Relaxed structures: I-42d AgInSe2(101) on P-4m2 InGaSb2(100) [zincblende (110)]

3 cells of AgInSe2(101) on 4 of InGaSb2(100), with [1-3-1] along [021]; the film is strained by −3.3% and −3.8% in the plane and +4.2% along its normal. The learned potential PET-MAD placed the film on the substrate, for up to three pairs of terminations. DFT then relaxed up to 6 Å on each side of the interface, with the rest of the substrate held and the rest of the film rigid, and the same atoms of each slab alone.

The interface (30 Ag, 20 Ga, 50 In, 40 Sb and 60 Se atoms), relaxed in r2SCAN+rVV10:
200
Lattice="8.8893 6.3882 0 -8.8893 6.3882 0 0 0 64" pbc="T T F"
Sb -0.003 1.559 7.351
Sb -4.447 7.947 7.351
Sb -0.003 7.947 7.351
Sb 4.442 7.947 7.351
Ga -2.225 2.757 8.212
Ga 2.219 2.757 8.212
Ga -2.225 9.146 8.212
Ga 2.219 9.146 8.212
In 0.003 0.08 9.784
In -4.442 6.468 9.784
In 0.003 6.468 9.784
In 4.447 6.468 9.784
Sb -2.223 4.736 9.944
Sb 2.222 4.736 9.944
Sb -2.223 11.124 9.944
Sb 2.222 11.124 9.944
Sb 0 1.708 12.112
Ga -2.222 3.194 12.112
Ga 2.222 3.194 12.112
Sb -4.445 8.096 12.112
Sb 0 8.096 12.112
Sb 4.445 8.096 12.112
Ga -2.222 9.582 12.112
Ga 2.222 9.582 12.112
In 0 0 14.334
Sb -2.222 4.681 14.334
Sb 2.222 4.681 14.334
In -4.445 6.388 14.334
In 0 6.388 14.334
In 4.445 6.388 14.334
Sb -2.222 11.069 14.334
Sb 2.222 11.069 14.334
Sb 0 1.708 16.556
Ga -2.222 3.194 16.556
Ga 2.222 3.194 16.556
Sb -4.445 8.096 16.556
Sb 0 8.096 16.556
Sb 4.445 8.096 16.556
Ga -2.222 9.582 16.556
Ga 2.222 9.582 16.556
In 0 0 18.779
Sb -2.222 4.681 18.779
Sb 2.222 4.681 18.779
In -4.445 6.388 18.779
In 0 6.388 18.779
In 4.445 6.388 18.779
Sb -2.222 11.069 18.779
Sb 2.222 11.069 18.779
Sb 0 1.708 21.001
Ga -2.222 3.194 21.001
Ga 2.222 3.194 21.001
Sb -4.445 8.096 21.001
Sb 0 8.096 21.001
Sb 4.445 8.096 21.001
Ga -2.222 9.582 21.001
Ga 2.222 9.582 21.001
Sb -2.217 4.774 23.131
Sb 2.209 4.692 23.23
In -4.475 6.408 23.243
In 4.448 6.363 23.212
In 8.851 6.373 23.197
Sb -2.226 11.024 23.233
Sb 2.192 11.077 23.186
In 0.018 6.471 23.341
Ga -2.253 3.205 25.232
Sb -0.006 1.813 25.314
Ga 2.314 3.128 25.395
Sb 4.398 8.182 25.358
Ga 2.14 9.592 25.384
Sb -4.364 8.067 25.498
Ga -2.223 9.73 25.576
Sb -0.037 8.073 25.709
Sb 2.008 11.26 27.437
Sb -2.311 4.603 27.472
In 4.476 6.425 27.492
In 8.605 6.503 27.463
Sb 2.414 4.523 27.661
In 0.083 6.083 27.843
In -4.512 6.329 27.752
Sb -2.257 11.044 27.883
Se -3.447 8.099 29.418
Se 0.236 1.762 29.483
Se 2.921 7.664 29.513
In -1.697 3.46 29.95
In 1.805 9.997 29.923
In 3.768 3.666 30.081
Se -0.246 5.628 30.623
Se 5.625 5.282 31.023
Se -5.82 5.548 31.088
In -1.833 7.522 31.399
In -7.59 7.278 31.704
In 4.238 7.284 31.716
Se -0.073 9.423 31.699
Se -3.086 2.957 32.05
Se 2.489 3.134 32.265
Ag 1.142 5.316 32.911
Ag -1.555 11.12 33.018
Ag -4.364 4.913 33.223
Se -3.123 7.184 33.617
Se -0.317 0.578 33.685
Se 2.657 7.286 33.752
Ag 0.816 9.346 34.159
Ag -1.816 2.71 34.301
Ag -4.822 9.126 34.26
Se -6.132 4.595 35.105
Se -0.206 4.595 35.105
Se 5.72 4.595 35.105
In -7.671 6.56 35.715
In -1.745 6.561 35.715
In 4.181 6.561 35.715
Se 2.756 2.103 36.455
Se -0.207 8.492 36.455
Se 5.719 8.492 36.455
In -4.707 4.033 37.198
In 1.219 4.033 37.198
In -1.744 10.421 37.198
Se -3.166 6 37.811
Se 2.76 6 37.811
Se -0.203 12.388 37.811
Ag -1.824 1.512 38.62
Ag -4.787 7.901 38.62
Ag 1.139 7.901 38.62
Se -0.2 3.461 39.288
Se -3.163 9.849 39.288
Se 2.763 9.849 39.288
Ag -1.817 5.414 39.958
Ag 4.109 5.414 39.958
Ag 1.146 11.802 39.958
Se -6.132 7.317 40.769
Se -0.206 7.317 40.769
Se 5.72 7.317 40.769
In 1.218 2.894 41.38
In -1.745 9.282 41.38
In 4.181 9.282 41.38
Se -3.17 4.825 42.119
Se 2.756 4.825 42.119
Se -0.207 11.213 42.119
In -4.707 6.755 42.862
In 1.219 6.755 42.862
In 7.145 6.755 42.862
Se -0.203 2.333 43.475
Se -3.166 8.721 43.475
Se 2.76 8.721 43.475
Ag -1.824 4.234 44.284
Ag 4.102 4.234 44.284
Ag 1.139 10.622 44.284
Se -6.126 6.183 44.953
Se -0.2 6.183 44.953
Se 5.726 6.183 44.953
Ag 1.146 1.747 45.622
Ag -1.817 8.135 45.622
Ag 4.109 8.135 45.622
Se -3.169 3.65 46.434
Se 2.757 3.65 46.434
Se -0.206 10.038 46.434
In -4.708 5.615 47.044
In 1.218 5.615 47.044
In 7.144 5.615 47.044
Se -0.207 1.158 47.784
Se -3.17 7.546 47.784
Se 2.756 7.546 47.784
In -1.744 3.088 48.527
In 4.182 3.088 48.527
In 1.219 9.476 48.527
Se -6.129 5.055 49.14
Se -0.203 5.055 49.14
Se 5.723 5.055 49.14
Ag -7.75 6.956 49.949
Ag -1.824 6.956 49.949
Ag 4.102 6.956 49.949
Se -3.163 2.516 50.617
Se 2.763 2.516 50.617
Se -0.2 8.904 50.617
Ag -4.78 4.469 51.287
Ag 1.146 4.469 51.287
Ag -1.817 10.857 51.287
Se -3.155 6.381 52.122
Se 2.771 6.381 52.122
Se 8.697 6.381 52.122
In -1.722 1.967 52.69
In -4.685 8.355 52.69
In 1.241 8.355 52.69
Se -0.25 3.977 53.428
Se -3.213 10.365 53.428
Se 2.713 10.365 53.428
In -7.738 5.866 54.305
In -1.812 5.866 54.305
In 4.114 5.866 54.305
Se -6.282 8.012 54.714
Se -0.355 8.012 54.714
Se 5.571 8.012 54.714
Ag -4.377 4.037 55.255
Ag 1.549 4.037 55.255
Ag -1.414 10.425 55.255
Ag -4.482 6.818 55.917
Ag 1.444 6.818 55.917
Ag 7.37 6.818 55.917
Se -2.672 5.317 56.66
Se 3.254 5.317 56.66
Se 0.291 11.706 56.66

The strained slab of I-42d AgInSe2(101) alone (30 Ag, 30 In and 60 Se atoms), relaxed in r2SCAN+rVV10:
120
Lattice="8.8893 6.3882 0 -8.8893 6.3882 0 0 0 40.32" pbc="T T F"
Se -0.384 1.698 6.608
Se -3.348 8.086 6.608
Se 2.579 8.086 6.607
Se -6.044 5.787 7.534
Se -0.118 5.788 7.534
Se 5.809 5.788 7.534
In -1.377 3.615 7.861
In 4.549 3.615 7.861
In 1.586 10.003 7.86
In 1.246 1.165 8.505
In -1.718 7.554 8.505
In 4.208 7.554 8.505
Se -3.384 3.274 9.37
Se 2.542 3.274 9.37
Se -0.42 9.662 9.37
Ag -5.065 5.329 9.882
Ag 0.861 5.329 9.882
Ag 6.788 5.329 9.882
Se -0.183 0.632 10.63
Se -3.146 7.021 10.63
Se 2.78 7.021 10.63
Ag -1.761 2.612 11.31
Ag -4.724 9.001 11.311
Ag 1.202 9.001 11.311
Se -6.144 4.601 12.142
Se -0.218 4.601 12.142
Se 5.708 4.601 12.142
In -7.683 6.566 12.753
In -1.757 6.566 12.753
In 4.169 6.566 12.753
Se 2.744 2.109 13.493
Se -0.219 8.497 13.493
Se 5.707 8.497 13.493
In -4.719 4.039 14.235
In 1.207 4.039 14.235
In -1.756 10.427 14.235
Se -3.178 6.005 14.848
Se 2.748 6.005 14.848
Se -0.215 12.394 14.848
Ag -1.836 1.518 15.658
Ag -4.799 7.906 15.658
Ag 1.127 7.906 15.658
Se -0.212 3.467 16.326
Se -3.175 9.855 16.326
Se 2.751 9.855 16.326
Ag -1.829 5.42 16.996
Ag 4.097 5.42 16.996
Ag 1.134 11.808 16.996
Se -6.144 7.322 17.807
Se -0.218 7.322 17.807
Se 5.708 7.322 17.807
In 1.206 2.9 18.417
In -1.757 9.288 18.417
In 4.169 9.288 18.417
Se -3.182 4.831 19.157
Se 2.744 4.831 19.157
Se -0.219 11.219 19.157
In -4.719 6.76 19.9
In 1.207 6.761 19.9
In 7.133 6.761 19.9
Se -0.215 2.339 20.513
Se -3.178 8.727 20.513
Se 2.748 8.727 20.513
Ag -1.836 4.24 21.322
Ag 4.09 4.24 21.322
Ag 1.127 10.628 21.322
Se -6.138 6.188 21.99
Se -0.212 6.188 21.99
Se 5.715 6.188 21.99
Ag 1.134 1.753 22.66
Ag -1.829 8.141 22.66
Ag 4.097 8.141 22.66
Se -3.181 3.656 23.471
Se 2.745 3.656 23.471
Se -0.218 10.044 23.471
In -4.72 5.621 24.082
In 1.206 5.621 24.082
In 7.132 5.621 24.082
Se -0.219 1.164 24.822
Se -3.182 7.552 24.822
Se 2.744 7.552 24.822
In -1.756 3.094 25.564
In 4.17 3.094 25.564
In 1.207 9.482 25.564
Se -6.141 5.06 26.177
Se -0.215 5.06 26.177
Se 5.711 5.06 26.177
Ag -7.762 6.961 26.987
Ag -1.836 6.961 26.987
Ag 4.09 6.961 26.987
Se -3.175 2.522 27.655
Se 2.751 2.522 27.655
Se -0.212 8.91 27.655
Ag -4.792 4.474 28.325
Ag 1.134 4.474 28.325
Ag -1.829 10.863 28.325
Se -3.167 6.387 29.16
Se 2.759 6.387 29.16
Se 8.685 6.387 29.16
In -1.734 1.973 29.728
In -4.697 8.361 29.728
In 1.229 8.361 29.728
Se -0.262 3.982 30.466
Se -3.225 10.371 30.466
Se 2.701 10.371 30.466
In -7.75 5.872 31.343
In -1.824 5.872 31.343
In 4.102 5.872 31.343
Se -6.294 8.018 31.752
Se -0.367 8.018 31.752
Se 5.559 8.018 31.752
Ag -4.389 4.043 32.293
Ag 1.537 4.043 32.293
Ag -1.426 10.431 32.293
Ag -4.495 6.824 32.955
Ag 1.432 6.824 32.955
Ag 7.358 6.824 32.955
Se -2.684 5.323 33.698
Se 3.242 5.323 33.698
Se 0.279 11.711 33.698

The interface (30 Ag, 20 Ga, 50 In, 40 Sb and 60 Se atoms), relaxed in r2SCAN+rVV10:
200
Lattice="8.8893 6.3882 0 -8.8893 6.3882 0 0 0 64" pbc="T T F"
Sb -0.003 1.559 7.432
Sb -4.447 7.947 7.432
Sb -0.003 7.947 7.432
Sb 4.442 7.947 7.432
Ga -2.225 2.757 8.293
Ga 2.219 2.757 8.293
Ga -2.225 9.146 8.293
Ga 2.219 9.146 8.293
In 0.003 0.08 9.865
In -4.442 6.468 9.865
In 0.003 6.468 9.865
In 4.447 6.468 9.865
Sb -2.223 4.736 10.025
Sb 2.222 4.736 10.025
Sb -2.223 11.124 10.025
Sb 2.222 11.124 10.025
Sb 0 1.708 12.193
Ga -2.222 3.194 12.193
Ga 2.222 3.194 12.193
Sb -4.445 8.096 12.193
Sb 0 8.096 12.193
Sb 4.445 8.096 12.193
Ga -2.222 9.582 12.193
Ga 2.222 9.582 12.193
In 0 0 14.415
Sb -2.222 4.681 14.415
Sb 2.222 4.681 14.415
In -4.445 6.388 14.415
In 0 6.388 14.415
In 4.445 6.388 14.415
Sb -2.222 11.069 14.415
Sb 2.222 11.069 14.415
Sb 0 1.708 16.637
Ga -2.222 3.194 16.637
Ga 2.222 3.194 16.637
Sb -4.445 8.096 16.637
Sb 0 8.096 16.637
Sb 4.445 8.096 16.637
Ga -2.222 9.582 16.637
Ga 2.222 9.582 16.637
In 0 0 18.86
Sb -2.222 4.681 18.86
Sb 2.222 4.681 18.86
In -4.445 6.388 18.86
In 0 6.388 18.86
In 4.445 6.388 18.86
Sb -2.222 11.069 18.86
Sb 2.222 11.069 18.86
Sb 0 1.708 21.082
Ga -2.222 3.194 21.082
Ga 2.222 3.194 21.082
Sb -4.445 8.096 21.082
Sb 0 8.096 21.082
Sb 4.445 8.096 21.082
Ga -2.222 9.582 21.082
Ga 2.222 9.582 21.082
Sb -2.189 4.701 23.266
Sb 2.211 4.712 23.27
In -4.411 6.391 23.303
In 4.441 6.419 23.35
Sb -2.241 11.062 23.304
Sb 2.239 11.106 23.264
In -0.018 12.744 23.276
In 0.006 6.47 23.38
Ga 2.153 3.119 25.379
Ga -2.194 3.169 25.426
Sb -0.036 1.642 25.5
Sb -4.452 8.106 25.521
Ga 2.298 9.735 25.53
Sb 4.418 8.161 25.573
Sb 0.044 8.282 25.609
Ga -2.304 9.652 25.576
In 0.256 6.077 27.277
Sb -2.045 4.601 27.616
In 4.233 6.3 27.663
In -4.161 6.353 27.68
In 0.016 12.72 27.733
Sb 2.302 4.233 27.752
Sb 6.558 4.738 27.796
Sb -6.552 4.811 27.765
Ag 4.574 3.497 29.505
Ag 1.687 9.356 29.614
Ag -1.501 3.146 29.748
Se 2.802 7.038 29.862
Ag 0.831 5.06 30.103
Se -3.939 7.336 30.138
Se -0.557 0.806 30.159
Ag -5.365 4.996 30.346
Ag 6.758 4.982 30.539
Se -0.372 9.507 31.275
Se -3.518 3.375 31.472
Se 2.518 3.383 31.453
In -1.994 7.539 31.844
In 4.029 7.641 32.049
In 1.121 1.308 32.054
Se -0.347 5.646 32.477
Se -6.374 5.637 32.724
Se 5.544 5.655 32.724
In 0.963 10.088 33.429
In 4.027 3.708 33.505
In -1.906 3.799 33.454
Se -3.325 8.096 34.033
Se -0.44 1.78 34.084
Se 2.513 8.13 34.087
Ag -4.995 6.198 34.877
Ag 0.931 6.198 34.877
Ag 6.857 6.198 34.877
Se -3.371 4.25 35.545
Se 2.555 4.25 35.545
Se -0.408 10.638 35.545
Ag 0.938 2.297 36.215
Ag -2.025 8.685 36.215
Ag 3.901 8.685 36.215
Se -6.341 6.782 37.026
Se -0.414 6.782 37.026
Se 5.512 6.782 37.026
In -1.954 4.817 37.637
In 3.973 4.817 37.637
In 1.009 11.205 37.637
Se -0.416 2.886 38.376
Se -3.379 9.274 38.376
Se 2.547 9.274 38.376
In -4.916 7.344 39.119
In 1.01 7.344 39.119
In 6.937 7.344 39.119
Se -3.374 5.378 39.732
Se 2.552 5.378 39.732
Se -0.411 11.766 39.732
Ag 0.931 3.477 40.541
Ag -2.032 9.865 40.541
Ag 3.894 9.865 40.541
Se -6.334 7.916 41.21
Se -0.408 7.916 41.21
Se 5.518 7.916 41.21
Ag -7.952 5.963 41.879
Ag -2.025 5.963 41.879
Ag 3.901 5.963 41.879
Se -0.414 4.06 42.691
Se 5.512 4.06 42.691
Se 2.549 10.449 42.691
In -1.954 2.095 43.301
In -4.917 8.483 43.301
In 1.009 8.483 43.301
Se -3.379 6.552 44.041
Se 2.547 6.552 44.041
Se 8.473 6.552 44.041
In -4.916 4.622 44.784
In 1.01 4.622 44.784
In -1.953 11.011 44.784
Se -3.374 2.656 45.397
Se 2.552 2.656 45.397
Se -0.411 9.044 45.397
Ag 0.931 0.755 46.206
Ag -2.032 7.143 46.206
Ag 3.894 7.143 46.206
Se -6.334 5.195 46.874
Se -0.408 5.195 46.874
Se 5.518 5.195 46.874
Ag -2.025 3.242 47.544
Ag 3.901 3.242 47.544
Ag 0.938 9.63 47.544
Se -0.414 1.339 48.355
Se -3.377 7.727 48.355
Se 2.549 7.727 48.355
In -4.917 5.762 48.966
In 1.009 5.762 48.966
In 6.936 5.762 48.966
Se -3.379 3.831 49.706
Se 2.547 3.831 49.706
Se -0.416 10.219 49.706
In 1.01 1.901 50.448
In -1.953 8.289 50.448
In 3.974 8.289 50.448
Se -6.338 6.322 51.061
Se -0.411 6.322 51.061
Se 5.515 6.322 51.061
Ag -1.948 4.335 51.883
Ag 3.978 4.335 51.883
Ag 1.015 10.723 51.883
Se -0.386 2.345 52.571
Se -3.349 8.734 52.571
Se 2.578 8.734 52.571
Ag -5.261 7.019 53.325
Ag 0.665 7.019 53.325
Ag 6.591 7.019 53.325
Se -3.576 4.982 53.826
Se 2.351 4.982 53.826
Se -0.612 11.37 53.826
In 1.055 2.878 54.695
In -1.908 9.266 54.695
In 4.018 9.266 54.695
In -1.543 5.331 55.302
In 4.383 5.331 55.302
In 1.42 11.72 55.302
Se -6.233 7.513 55.679
Se -0.307 7.513 55.679
Se 5.619 7.513 55.679
Se -0.593 3.407 56.58
Se -3.556 9.796 56.58
Se 2.37 9.796 56.58

The strained slab of I-42d AgInSe2(101) alone (30 Ag, 30 In and 60 Se atoms), relaxed in r2SCAN+rVV10:
120
Lattice="8.8893 6.3882 0 -8.8893 6.3882 0 0 0 40.32" pbc="T T F"
Se 0.084 0.659 6.623
Se -2.88 7.048 6.623
Se 3.046 7.048 6.624
Ag -1.729 2.155 7.371
Ag -4.692 8.543 7.37
Ag 1.234 8.543 7.37
Ag -4.59 5.766 8.025
Ag 1.336 5.766 8.024
Ag 7.263 5.766 8.025
Se -3.531 3.355 8.566
Se 2.395 3.355 8.566
Se -0.568 9.743 8.566
In 0.939 1.211 8.98
In -2.024 7.599 8.98
In 3.902 7.599 8.98
Se 5.466 5.707 9.85
Se -6.387 5.707 9.85
Se -0.46 5.707 9.85
In -1.934 3.699 10.588
In 3.992 3.699 10.588
In 1.029 10.087 10.588
Se -0.403 1.725 11.163
Se -3.366 8.113 11.163
Se 2.56 8.113 11.164
Ag -4.997 6.197 11.994
Ag 0.929 6.197 11.994
Ag 6.855 6.197 11.994
Se -3.373 4.249 12.663
Se 2.553 4.249 12.663
Se -0.41 10.637 12.663
Ag 0.936 2.296 13.332
Ag -2.027 8.684 13.332
Ag 3.899 8.684 13.332
Se -6.342 6.781 14.144
Se -0.416 6.781 14.144
Se 5.51 6.781 14.144
In -1.955 4.816 14.754
In 3.971 4.816 14.754
In 1.008 11.204 14.754
Se -0.418 2.885 15.494
Se -3.381 9.273 15.494
Se 2.545 9.273 15.494
In -4.918 7.343 16.237
In 1.009 7.343 16.237
In 6.935 7.343 16.237
Se -3.376 5.377 16.85
Se 2.55 5.377 16.85
Se -0.413 11.765 16.85
Ag 0.929 3.476 17.659
Ag -2.034 9.864 17.659
Ag 3.892 9.864 17.659
Se -6.336 7.915 18.327
Se -0.41 7.915 18.327
Se 5.516 7.915 18.327
Ag -7.953 5.963 18.997
Ag -2.027 5.962 18.997
Ag 3.899 5.962 18.997
Se -0.416 4.059 19.808
Se 5.51 4.059 19.808
Se 2.547 10.448 19.808
In -1.956 2.094 20.419
In -4.919 8.482 20.419
In 1.008 8.482 20.419
Se -3.381 6.551 21.159
Se 2.546 6.551 21.159
Se 8.472 6.551 21.159
In -4.918 4.622 21.901
In 1.009 4.622 21.901
In -1.954 11.01 21.901
Se -3.376 2.655 22.514
Se 2.55 2.655 22.514
Se -0.413 9.043 22.514
Ag 0.929 0.754 23.323
Ag -2.034 7.142 23.323
Ag 3.892 7.142 23.323
Se -6.336 5.194 23.992
Se -0.41 5.194 23.992
Se 5.516 5.194 23.992
Ag -2.027 3.241 24.661
Ag 3.899 3.241 24.661
Ag 0.936 9.629 24.661
Se -0.416 1.338 25.473
Se -3.379 7.726 25.473
Se 2.547 7.726 25.473
In -4.919 5.761 26.083
In 1.008 5.761 26.083
In 6.934 5.761 26.083
Se -3.381 3.83 26.823
Se 2.546 3.83 26.823
Se -0.418 10.218 26.823
In 1.009 1.9 27.566
In -1.954 8.288 27.566
In 3.972 8.288 27.566
Se -6.339 6.322 28.179
Se -0.413 6.322 28.179
Se 5.513 6.322 28.179
Ag -1.95 4.334 29.001
Ag 3.976 4.334 29.001
Ag 1.013 10.722 29.001
Se -0.387 2.345 29.688
Se -3.35 8.733 29.688
Se 2.576 8.733 29.688
Ag -5.263 7.018 30.443
Ag 0.663 7.018 30.443
Ag 6.589 7.018 30.443
Se -3.577 4.981 30.943
Se 2.349 4.981 30.943
Se -0.614 11.369 30.943
In 1.053 2.877 31.813
In -1.91 9.265 31.813
In 4.016 9.265 31.813
In -1.545 5.33 32.419
In 4.381 5.33 32.419
In 1.418 11.719 32.419
Se -6.235 7.512 32.796
Se -0.309 7.512 32.796
Se 5.617 7.512 32.796
Se -0.594 3.406 33.697
Se -3.558 9.795 33.697
Se 2.369 9.795 33.697

The interface (30 Ag, 20 Ga, 50 In, 40 Sb and 60 Se atoms), relaxed in r2SCAN+rVV10:
200
Lattice="8.8893 6.3882 0 -8.8893 6.3882 0 0 0 64" pbc="T T F"
Sb -2.229 4.46 7.509
Sb 2.215 4.46 7.509
Sb -2.229 10.848 7.509
Sb 2.215 10.848 7.509
In -4.452 5.939 8.26
In -0.007 5.939 8.26
In 4.438 5.939 8.26
In -0.007 12.327 8.26
Ga -2.217 3.246 9.891
Ga 2.228 3.246 9.891
Ga -2.217 9.634 9.891
Ga 2.228 9.634 9.891
Sb 0.003 1.752 9.951
Sb -4.441 8.14 9.951
Sb 0.003 8.14 9.951
Sb 4.448 8.14 9.951
In 0 0 12.169
Sb -2.222 4.681 12.169
Sb 2.222 4.681 12.169
In -4.445 6.388 12.169
In 0 6.388 12.169
In 4.445 6.388 12.169
Sb -2.222 11.069 12.169
Sb 2.222 11.069 12.169
Sb 0 1.708 14.391
Ga -2.222 3.194 14.391
Ga 2.222 3.194 14.391
Sb -4.445 8.096 14.391
Sb 0 8.096 14.391
Sb 4.445 8.096 14.391
Ga -2.222 9.582 14.391
Ga 2.222 9.582 14.391
In 0 0 16.613
Sb -2.222 4.681 16.613
Sb 2.222 4.681 16.613
In -4.445 6.388 16.613
In 0 6.388 16.613
In 4.445 6.388 16.613
Sb -2.222 11.069 16.613
Sb 2.222 11.069 16.613
Sb 0 1.708 18.836
Ga -2.222 3.194 18.836
Ga 2.222 3.194 18.836
Sb -4.445 8.096 18.836
Sb 0 8.096 18.836
Sb 4.445 8.096 18.836
Ga -2.222 9.582 18.836
Ga 2.222 9.582 18.836
In 0 0 21.058
Sb -2.222 4.681 21.058
Sb 2.222 4.681 21.058
In -4.445 6.388 21.058
In 0 6.388 21.058
In 4.445 6.388 21.058
Sb -2.222 11.069 21.058
Sb 2.222 11.069 21.058
Ga 2.207 3.15 23.239
Sb -0.016 1.685 23.312
Ga -2.222 3.208 23.286
Sb -4.428 8.117 23.276
Sb 0.027 8.081 23.293
Sb 4.445 8.106 23.274
Ga -2.183 9.565 23.252
Ga 2.227 9.616 23.284
In 4.406 6.242 25.363
Sb 2.18 4.594 25.459
Sb -2.279 4.725 25.493
Sb -6.611 4.855 25.451
In 0.01 6.338 25.504
Sb -2.172 11.055 25.462
In -0.048 0.068 25.626
In -4.368 6.556 25.599
Ga 2.414 9.194 27.059
Ga -2.457 3.09 27.582
Ga -1.929 9.547 27.645
Ga 2.233 3.149 27.718
Sb 4.45 7.693 27.747
Sb 0.202 8.02 27.729
Sb -0.142 1.782 27.866
Sb -4.326 8.247 27.865
Ag -4.808 6.267 29.619
Ag 6.896 6.94 29.628
Se -3.66 3.967 29.683
Ag 0.822 6.493 29.787
Se -1.701 10.687 29.86
Se 1.809 4.151 29.952
Ag 3.078 8.463 30.065
Ag -3.065 8.372 30.363
Ag 0.259 1.989 30.561
Se -6.957 6.411 31.169
Se -1.217 6.741 31.441
Se 4.823 6.774 31.408
In 0.22 10.864 31.651
In -2.54 4.588 31.926
In 3.44 4.656 31.911
Se 1.917 9.041 32.399
Se -1.045 2.619 32.682
Se -4.119 8.986 32.697
In -5.651 7 33.341
In 0.423 7.151 33.396
In 6.348 7.038 33.452
Se -1.001 11.421 33.914
Se -4.053 5.076 33.983
Se 1.891 5.122 33.968
Ag 0.273 3.166 34.798
Ag -2.69 9.554 34.798
Ag 3.237 9.554 34.798
Se -6.992 7.606 35.467
Se -1.066 7.606 35.467
Se 4.861 7.606 35.467
Ag -2.683 5.653 36.136
Ag 3.243 5.653 36.136
Ag 0.28 12.041 36.136
Se -1.072 3.75 36.947
Se 4.854 3.75 36.947
Se 1.891 10.138 36.947
In -5.574 8.173 37.558
In 0.352 8.173 37.558
In 6.278 8.173 37.558
Se -4.036 6.242 38.298
Se 1.89 6.242 38.298
Se 7.816 6.242 38.298
In -5.573 4.312 39.041
In 0.353 4.312 39.041
In -2.61 10.7 39.041
Se 1.894 2.345 39.654
Se -1.069 8.734 39.654
Se 4.857 8.734 39.654
Ag 0.273 0.444 40.463
Ag -2.69 6.833 40.463
Ag 3.236 6.833 40.463
Se -1.066 4.884 41.131
Se 4.861 4.884 41.131
Se 1.897 11.272 41.131
Ag -2.683 2.931 41.801
Ag 3.243 2.931 41.801
Ag 0.28 9.319 41.801
Se -1.072 1.028 42.612
Se -4.035 7.416 42.612
Se 1.891 7.417 42.612
In -5.574 5.451 43.222
In 0.352 5.451 43.222
In 6.278 5.451 43.222
Se -4.036 3.52 43.962
Se 1.89 3.52 43.962
Se -1.073 9.908 43.962
In 0.353 1.59 44.705
In -2.61 7.978 44.705
In 3.316 7.978 44.705
Se -6.995 6.012 45.318
Se -1.069 6.012 45.318
Se 4.857 6.012 45.318
Ag -2.69 4.111 46.127
Ag 3.236 4.111 46.127
Ag 0.273 10.499 46.127
Se -1.066 2.162 46.795
Se -4.029 8.551 46.795
Se 1.897 8.551 46.795
Ag -5.646 6.598 47.465
Ag 0.28 6.598 47.465
Ag 6.206 6.598 47.465
Se -4.035 4.695 48.276
Se 1.891 4.695 48.276
Se -1.072 11.083 48.276
In 0.352 2.73 48.887
In -2.611 9.118 48.887
In 3.315 9.118 48.887
Se -6.999 7.187 49.627
Se -1.073 7.187 49.627
Se 4.853 7.187 49.627
In -2.61 5.257 50.37
In 3.316 5.257 50.37
In 0.353 11.645 50.37
Se -1.069 3.29 50.983
Se -4.032 9.679 50.983
Se 1.894 9.679 50.983
Ag -5.569 7.691 51.805
Ag 0.357 7.691 51.805
Ag 6.284 7.691 51.805
Se -4.006 5.702 52.492
Se 1.92 5.702 52.492
Se 7.846 5.702 52.492
Ag 0.007 3.986 53.247
Ag -2.956 10.375 53.247
Ag 2.97 10.375 53.247
Se 1.693 1.95 53.747
Se -1.27 8.338 53.747
Se 4.656 8.338 53.747
In -8.492 6.234 54.617
In -2.565 6.234 54.617
In 3.361 6.234 54.617
In -2.2 2.299 55.223
In -5.163 8.688 55.223
In 0.763 8.688 55.223
Se -0.964 4.481 55.6
Se 4.962 4.481 55.6
Se 1.999 10.869 55.6
Se -4.213 6.763 56.501
Se 1.713 6.763 56.501
Se 7.639 6.763 56.501
